Relaxed structures from a DFT study of an adatom of Au on free-standing monolayer 1T-ZrS2

They can include metastable forms and reference structures, such as a clean host or a free molecule. Learned potentials proposed many of the starting structures, and made any amorphous part.

A slab (AuS72Zr36, net moment 1 μB), relaxed in rev-vdW-DF2:
109
Lattice="21.9866 0 0 -10.9933 19.041 0 0 0 19" pbc="T T F"
S 10.977 16.783 7.595
S 10.995 10.539 7.707
S 14.657 10.549 7.697
S -3.661 10.567 7.714
S -0.007 10.58 7.707
S 3.666 10.576 7.702
S 7.337 10.559 7.696
S 9.165 13.708 7.69
S 12.824 13.711 7.679
S -5.492 13.752 7.688
S -1.832 13.774 7.699
S 1.831 13.779 7.698
S 5.503 13.765 7.703
S -7.33 16.959 7.74
S -3.664 16.96 7.723
S 0.002 16.954 7.74
S 3.672 16.969 7.75
S 5.455 1.084 7.823
S 9.149 1.066 7.782
S 12.841 1.065 7.8
S 7.295 4.206 7.815
S 10.994 4.208 7.786
S 14.685 4.21 7.828
S -1.827 7.378 7.795
S 1.819 7.382 7.78
S 5.501 7.383 7.758
S 9.158 7.367 7.754
S 12.834 7.364 7.758
S 16.495 7.376 7.782
S 7.349 16.983 7.797
S 16.522 1.08 7.856
S 1.784 1.165 7.932
S 3.615 4.22 7.897
S 20.18 1.187 8.011
S -0.044 4.152 8.044
S 18.427 4.181 7.988
Zr 11.025 18.778 8.936
Zr -7.3 12.641 9.128
Zr -3.656 12.697 9.143
Zr -0.001 12.703 9.146
Zr 3.654 12.702 9.134
Zr -5.48 15.863 9.139
Zr 7.322 0 9.228
Zr 10.989 0 9.225
Zr 9.163 3.169 9.247
Zr 7.335 6.343 9.237
Zr 10.992 6.334 9.225
Zr -5.48 9.503 9.181
Zr -1.837 9.538 9.193
Zr 1.829 9.545 9.165
Zr 5.492 9.514 9.165
Zr 9.163 9.496 9.178
Zr 12.828 9.495 9.173
Zr 7.3 12.639 9.157
Zr 11.009 12.633 9.166
Zr 9.124 15.716 9.154
Zr 12.888 15.755 9.157
Zr -1.828 15.871 9.178
Zr 1.83 15.874 9.181
Zr 5.48 15.866 9.171
Zr 14.651 0.007 9.278
Zr 18.296 0.018 9.304
Zr 5.511 3.176 9.327
Zr 12.824 3.167 9.267
Zr 16.486 3.208 9.326
Zr -3.663 6.344 9.276
Zr -0.002 6.399 9.281
Zr 3.681 6.386 9.257
Zr 14.653 6.351 9.251
Zr -7.331 19.028 9.283
Zr 1.878 3.275 9.473
Zr -1.791 3.212 9.691
S 7.324 8.483 10.644
S 5.484 11.645 10.611
S 9.159 11.623 10.613
S 12.842 11.625 10.612
S -5.493 11.654 10.609
S -1.831 11.668 10.617
S 1.834 11.663 10.607
S -7.319 14.78 10.614
S -3.67 14.803 10.608
S -0.002 14.807 10.626
S 3.665 14.797 10.619
S 7.326 14.767 10.628
S 11.003 14.756 10.594
S -9.233 17.901 10.597
S 7.341 2.091 10.729
S 10.983 2.1 10.7
S 14.632 2.105 10.747
S 5.51 5.322 10.724
S 9.162 5.291 10.69
S 12.817 5.297 10.699
S 16.47 5.326 10.749
S -3.67 8.532 10.677
S 0.009 8.541 10.672
S 3.67 8.53 10.66
S 10.995 8.471 10.651
S 14.659 8.487 10.655
S 9.151 17.805 10.729
S -5.502 17.934 10.673
S 5.486 17.935 10.708
S -1.84 17.964 10.663
S 1.817 17.959 10.68
S 3.69 2.064 10.794
S -1.856 5.49 10.844
S 1.873 5.453 10.79
S 18.224 2.076 10.872
Au 21.193 0.767 11.398
S 0.124 2.849 11.405

A slab (AuS72Zr36, charge -1), relaxed in rev-vdW-DF2:
109
Lattice="21.9866 0 0 -10.9933 19.041 0 0 0 19" pbc="T T F"
S 9.161 7.405 7.644
S 5.474 1.043 7.712
S 9.162 1.044 7.692
S 12.848 1.042 7.714
S 3.648 4.223 7.709
S 7.321 4.221 7.672
S 11.001 4.221 7.672
S 14.675 4.221 7.709
S 1.808 7.394 7.715
S 5.484 7.405 7.674
S 12.838 7.404 7.671
S 16.515 7.393 7.713
S -3.659 10.576 7.713
S -0.004 10.577 7.715
S 3.653 10.586 7.696
S 7.323 10.59 7.675
S 10.998 10.59 7.672
S 14.67 10.585 7.692
S -5.496 13.757 7.713
S -1.831 13.752 7.707
S 1.832 13.757 7.717
S 5.494 13.779 7.717
S 9.16 13.771 7.71
S 12.828 13.779 7.713
S -3.668 16.922 7.713
S 0.005 16.922 7.715
S 1.785 1.029 7.819
S 16.536 1.028 7.82
S -0.048 4.206 7.819
S 18.371 4.206 7.819
S -1.832 7.385 7.764
S -7.346 16.935 7.762
S 3.681 16.935 7.766
S 7.326 16.98 7.82
S 10.995 16.981 7.819
S 20.155 1.058 7.948
Zr 9.161 3.179 9.117
Zr 7.329 6.347 9.11
Zr 10.993 6.347 9.109
Zr 5.501 9.518 9.122
Zr 9.161 9.521 9.11
Zr 12.821 9.518 9.117
Zr 3.684 0.003 9.229
Zr 7.33 0.006 9.161
Zr 10.992 0.006 9.162
Zr 14.638 0.003 9.232
Zr 1.861 3.19 9.184
Zr 5.506 3.176 9.162
Zr 12.817 3.176 9.163
Zr 16.462 3.19 9.185
Zr 0.012 6.363 9.231
Zr 3.671 6.354 9.164
Zr 14.651 6.354 9.161
Zr 18.31 6.363 9.23
Zr -1.832 9.522 9.173
Zr 1.838 9.519 9.164
Zr 16.484 9.519 9.161
Zr -3.666 12.693 9.164
Zr 0.001 12.694 9.167
Zr 3.669 12.69 9.166
Zr 7.327 12.685 9.165
Zr 10.996 12.685 9.162
Zr 14.653 12.69 9.161
Zr 5.489 15.849 9.233
Zr 9.162 15.835 9.185
Zr 12.833 15.85 9.229
Zr -5.495 15.867 9.172
Zr -1.832 15.869 9.165
Zr 1.831 15.867 9.176
Zr -1.831 3.224 9.352
Zr -10.949 19.016 9.354
Zr 7.285 19.016 9.352
S 3.705 2.129 10.644
S 7.347 2.122 10.603
S 10.974 2.123 10.604
S 14.618 2.13 10.645
S 1.864 5.316 10.645
S 5.516 5.3 10.607
S 9.161 5.294 10.567
S 12.807 5.301 10.606
S 16.458 5.317 10.645
S -3.67 8.491 10.644
S 0.005 8.491 10.645
S 3.679 8.475 10.606
S 7.334 8.459 10.569
S 10.989 8.46 10.567
S 14.643 8.476 10.603
S -5.498 11.636 10.621
S -1.833 11.643 10.623
S 1.833 11.635 10.625
S 5.494 11.617 10.607
S 9.162 11.614 10.608
S 12.829 11.617 10.603
S -7.307 14.791 10.643
S -3.659 14.806 10.622
S -0.007 14.806 10.625
S 3.642 14.791 10.648
S 7.322 14.769 10.647
S 11.002 14.768 10.645
S -5.469 17.974 10.643
S -1.833 17.985 10.622
S 1.804 17.974 10.646
S -1.832 5.337 10.753
S -9.118 17.959 10.753
S 5.456 17.96 10.754
S 0.216 2.239 10.874
S 18.108 2.239 10.874
S 9.162 17.736 10.874
Au 20.155 1.059 11.356
